Relaxed structures from a DFT study of W on Si's site in SiC (P63mc); 4H polytype, on the Si site with 4 C at 1.88 to 1.89 Å

They can include metastable forms, forms that only their symmetry keeps from distorting, and reference structures, such as a clean host or a free molecule. Many lattices were held, and may come from another functional. Learned potentials proposed many of the starting structures, and made any amorphous part.

A supercell with the defect (80 C, 79 Si and 1 W atoms, charge +2), relaxed in r2SCAN:
160
Lattice="-6.1558 10.6622 0 7.6948 -2.6655 -10.0772 -12.3116 -5.3311 0" pbc="T T T"
Si -3.082 -5.335 -10.076
Si 0.001 -5.331 -10.075
Si -1.537 -2.66 -10.075
Si 1.539 -2.661 -10.075
Si -3.074 0.002 -10.075
Si -7.7 2.663 -10.076
Si -4.611 2.665 -10.075
Si -3.072 5.328 -10.075
C -6.156 -5.338 -8.192
C -3.077 -5.33 -8.189
C -7.695 -2.665 -8.169
C -4.61 -2.662 -8.19
C -1.537 -2.665 -8.19
C 1.539 -2.667 -8.19
C 4.616 -2.666 -8.189
C -9.241 0.005 -8.191
C -6.15 0.005 -8.19
C -3.077 0.001 -8.188
C -0.001 0 -8.188
C 3.076 -0.007 -8.191
C -10.774 2.666 -8.19
C -7.695 2.667 -8.189
C -4.617 2.668 -8.19
C -1.542 2.667 -8.19
C 1.531 2.669 -8.191
C -6.156 5.332 -8.193
C -3.079 5.332 -8.19
C -0.002 5.332 -8.189
Si -4.612 -6.224 -7.563
Si -6.132 -3.568 -7.615
Si -3.068 -3.556 -7.562
Si 0.001 -3.555 -7.559
Si -7.696 -0.86 -7.614
Si -4.61 -0.884 -7.563
Si -1.539 -0.888 -7.559
Si 1.531 -0.895 -7.562
Si 4.615 -0.897 -7.564
Si -9.236 1.786 -7.563
Si -6.154 1.787 -7.562
Si -3.079 1.78 -7.559
Si -0.011 1.775 -7.562
Si 3.052 1.763 -7.614
Si -7.692 4.444 -7.558
Si -4.616 4.445 -7.559
Si -1.542 4.443 -7.559
Si 1.53 4.447 -7.564
Si -3.079 7.107 -7.559
Si -0.002 7.108 -7.56
C -7.696 -6.226 -5.665
C -9.312 -3.598 -5.687
C -6.079 -3.6 -5.688
C -3.064 -3.556 -5.666
C -10.78 -0.885 -5.665
C -4.613 -0.884 -5.665
C -1.539 -0.889 -5.664
C 1.528 -0.899 -5.664
C -7.698 -0.797 -5.687
C -12.313 1.778 -5.663
C -9.236 1.79 -5.666
C -6.153 1.792 -5.665
C -3.082 1.78 -5.664
C -0.016 1.774 -5.665
C -10.763 4.436 -5.666
C -7.694 4.444 -5.665
C -4.618 4.446 -5.665
C -1.544 4.444 -5.663
C -6.156 7.105 -5.665
C -3.08 7.107 -5.663
W -7.695 -2.664 -5.093
Si -6.145 -5.393 -5.023
Si -1.526 -2.664 -5.036
Si -4.554 -2.644 -5.023
Si 3.063 -0.065 -5.023
Si -9.284 0.042 -5.023
Si -6.108 0.045 -5.023
Si -3.064 0.009 -5.036
Si -0.006 -0.003 -5.035
Si -10.778 2.664 -5.034
Si -7.694 2.675 -5.035
Si -4.61 2.678 -5.036
Si -1.552 2.671 -5.036
Si 1.475 2.686 -5.024
Si -9.225 5.329 -5.035
Si -6.155 5.331 -5.038
Si -3.081 5.332 -5.038
Si -0.017 5.337 -5.036
Si -4.62 7.984 -5.036
Si -1.543 7.98 -5.036
C 0 -0.001 -3.15
C -7.695 2.666 -3.151
C -9.233 5.33 -3.151
C -7.692 7.996 -3.15
C -9.238 -5.337 -3.148
C -10.78 -2.667 -3.149
C -7.694 -2.666 -3.129
C -4.609 -2.666 -3.149
C -12.314 0 -3.148
C -9.237 0.006 -3.148
C -6.153 0.006 -3.148
C -3.076 0 -3.15
C -13.851 2.664 -3.148
C -10.772 2.666 -3.149
C -4.617 2.668 -3.149
C -1.543 2.665 -3.149
C -12.308 5.325 -3.148
C -6.157 5.33 -3.15
C -3.08 5.331 -3.149
C -4.619 7.993 -3.149
Si -7.695 -4.495 -2.5
Si -10.781 -4.449 -2.513
Si -12.326 -1.773 -2.513
Si -9.278 -1.752 -2.501
Si -6.109 -1.751 -2.501
Si -3.061 -1.773 -2.512
Si -13.855 0.886 -2.518
Si -10.783 0.896 -2.511
Si -7.694 0.899 -2.513
Si -4.604 0.898 -2.513
Si -1.538 0.889 -2.518
Si -15.394 3.538 -2.513
Si -12.31 3.541 -2.511
Si -9.232 3.555 -2.516
Si -6.155 3.556 -2.519
Si -3.079 3.556 -2.519
Si -10.762 6.215 -2.513
Si -7.692 6.219 -2.519
Si -4.619 6.216 -2.52
Si -6.155 8.883 -2.518
C -10.772 -4.443 -0.624
C -12.312 -1.777 -0.622
C -9.234 -1.777 -0.624
C -6.154 -1.777 -0.625
C -13.85 0.888 -0.62
C -10.771 0.89 -0.622
C -7.693 0.889 -0.625
C -4.615 0.887 -0.623
C -1.539 0.886 -0.624
C -15.389 3.553 -0.622
C -12.309 3.554 -0.622
C -9.233 3.554 -0.624
C -6.156 3.553 -0.624
C -3.078 3.553 -0.621
C -13.85 6.219 -0.624
C -10.772 6.22 -0.625
C -7.696 6.22 -0.625
C -4.617 6.219 -0.621
C -9.232 8.885 -0.623
C -6.157 8.885 -0.624
Si -12.308 0.001 -0.008
Si -3.077 -0.002 0.001
Si -0.002 -0.002 -0.002
Si -13.848 2.667 -0.007
Si -7.695 2.667 -0.001
Si -4.62 2.663 -0.009
Si -1.539 2.66 -0.009
Si -9.233 5.33 0
Si -6.161 5.331 -0.011
Si -3.079 5.33 -0.015
Si -7.695 7.996 -0.001
Si -4.621 7.998 -0.009

A supercell with the defect (80 C, 80 Si and 1 W atoms), relaxed in r2SCAN:
161
Lattice="-6.1558 10.6622 0 7.6948 -2.6655 -10.0772 -12.3116 -5.3311 0" pbc="T T T"
Si -3.099 -5.319 -10.07
Si 0.027 -5.314 -10.065
Si 4.593 -2.671 -10.075
Si -1.537 -2.607 -10.065
Si 0.011 0.018 -10.075
Si 3.076 0.005 -10.075
Si -7.694 2.639 -10.068
Si -4.563 2.64 -10.061
Si -1.52 2.66 -10.074
Si 1.548 2.668 -10.074
Si -0.011 5.314 -10.075
Si 1.479 7.961 -10.068
C -6.16 -5.334 -8.189
C -3.072 -5.332 -8.201
C -7.695 -2.665 -8.186
C -4.616 -2.663 -8.192
C 1.535 -2.661 -8.188
C 4.606 -2.669 -8.186
C -1.54 -2.645 -8.182
C -9.237 0 -8.189
C -6.153 0.001 -8.192
C -3.077 0.005 -8.19
C 0.002 0.008 -8.182
C 3.077 0.004 -8.183
C -10.8 2.651 -8.189
C -7.69 2.67 -8.2
C -4.595 2.655 -8.176
C -1.532 2.663 -8.183
C 1.544 2.667 -8.182
C -6.155 5.333 -8.194
C -3.077 5.328 -8.188
C -0.007 5.325 -8.185
Si -4.615 -6.23 -7.585
Si -6.155 -3.552 -7.562
Si -3.076 -3.548 -7.57
Si -0.005 -3.545 -7.564
Si -7.692 -0.888 -7.562
Si -4.616 -0.887 -7.56
Si -1.546 -0.881 -7.56
Si 1.539 -0.886 -7.555
Si 4.611 -0.892 -7.557
Si -9.241 1.786 -7.584
Si -6.147 1.777 -7.567
Si 0.004 1.782 -7.551
Si -7.692 4.445 -7.585
Si -4.613 4.437 -7.563
Si -1.542 4.438 -7.553
Si 1.535 4.442 -7.556
Si -3.086 7.106 -7.557
Si -0.015 7.1 -7.551
Si -3.068 1.773 -7.546
Si 3.079 1.779 -7.548
C -7.698 -6.22 -5.659
C -6.158 -3.553 -5.664
C -3.083 -3.557 -5.674
C -10.774 -0.887 -5.658
C -7.696 -0.887 -5.664
C -4.624 -0.889 -5.665
C -1.562 -0.896 -5.679
C 1.536 -0.887 -5.656
C -12.317 1.775 -5.658
C -9.229 1.8 -5.699
C -6.156 1.779 -5.67
C -3.076 1.774 -5.654
C -0.001 1.779 -5.653
C -10.755 4.436 -5.7
C -7.687 4.449 -5.684
C -4.616 4.443 -5.667
C -1.541 4.441 -5.657
C -6.158 7.11 -5.668
C -3.082 7.108 -5.661
C -9.235 -3.553 -5.644
Si -6.129 -5.346 -5.095
Si -9.232 0.034 -5.094
Si -0.031 -0.014 -5.084
Si -10.769 2.668 -5.059
Si -7.689 2.679 -5.056
Si -9.224 5.328 -5.057
Si -9.236 -5.326 -5.018
Si -10.769 -2.666 -5.017
Si -7.698 -2.666 -5.023
Si -4.617 -2.666 -5.042
Si -1.547 -2.672 -5.049
Si -6.158 0.005 -5.041
Si -3.089 -0.003 -5.04
Si -4.617 2.667 -5.04
Si -1.543 2.666 -5.03
Si -6.153 5.333 -5.047
Si -3.08 5.331 -5.038
Si -0.004 5.331 -5.032
Si -4.621 7.995 -5.037
Si -1.542 7.994 -5.034
C -4.612 -2.67 -3.152
C -0.127 -0.072 -3.217
C -6.159 0.01 -3.151
C -3.11 -0.008 -3.153
C -9.228 0.137 -3.227
C -10.762 2.67 -3.168
C -7.681 2.692 -3.164
C -4.619 2.669 -3.151
C -12.192 5.268 -3.226
C -9.209 5.323 -3.166
C -6.145 5.334 -3.156
C -7.712 7.974 -3.159
C -9.236 -5.36 -3.116
C -10.799 -2.652 -3.114
C -7.669 -2.65 -3.118
C -12.315 0.004 -3.145
C -13.847 2.66 -3.146
C -1.551 2.663 -3.143
C -3.077 5.33 -3.149
C -4.623 7.988 -3.148
Si -7.46 -4.568 -2.554
Si -9.227 -1.51 -2.553
Si -11.008 -4.582 -2.548
Si -12.33 -1.771 -2.497
Si -6.138 -1.765 -2.501
Si -3.082 -1.784 -2.518
Si -13.852 0.886 -2.515
Si -10.789 0.922 -2.521
Si -7.671 0.937 -2.521
Si -4.629 0.895 -2.517
Si -1.597 0.884 -2.516
Si -15.391 3.534 -2.5
Si -12.289 3.523 -2.522
Si -9.224 3.556 -2.523
Si -6.147 3.567 -2.521
Si -3.084 3.556 -2.515
Si -10.718 6.216 -2.521
Si -7.685 6.206 -2.522
Si -4.613 6.216 -2.518
Si -6.185 8.837 -2.518
W -9.237 -3.556 -1.648
C -10.927 -4.537 -0.619
C -12.329 -1.77 -0.617
C -6.136 -1.764 -0.619
C -9.223 -1.602 -0.624
C -13.85 0.887 -0.623
C -10.776 0.912 -0.629
C -7.687 0.924 -0.627
C -4.628 0.895 -0.623
C -1.578 0.878 -0.625
C -15.39 3.534 -0.619
C -12.293 3.541 -0.63
C -9.226 3.555 -0.626
C -6.149 3.565 -0.624
C -3.082 3.556 -0.622
C -13.695 6.142 -0.619
C -10.737 6.21 -0.626
C -7.685 6.208 -0.625
C -4.613 6.217 -0.623
C -9.235 8.88 -0.623
C -6.181 8.856 -0.626
Si -15.388 0 0.001
Si -12.309 0.006 -0.003
Si -6.163 0.011 0
Si -13.842 2.664 -0.003
Si -10.767 2.67 0
Si -1.549 2.658 -0.001
Si -10.768 7.988 0.001
Si -4.625 7.992 -0.001
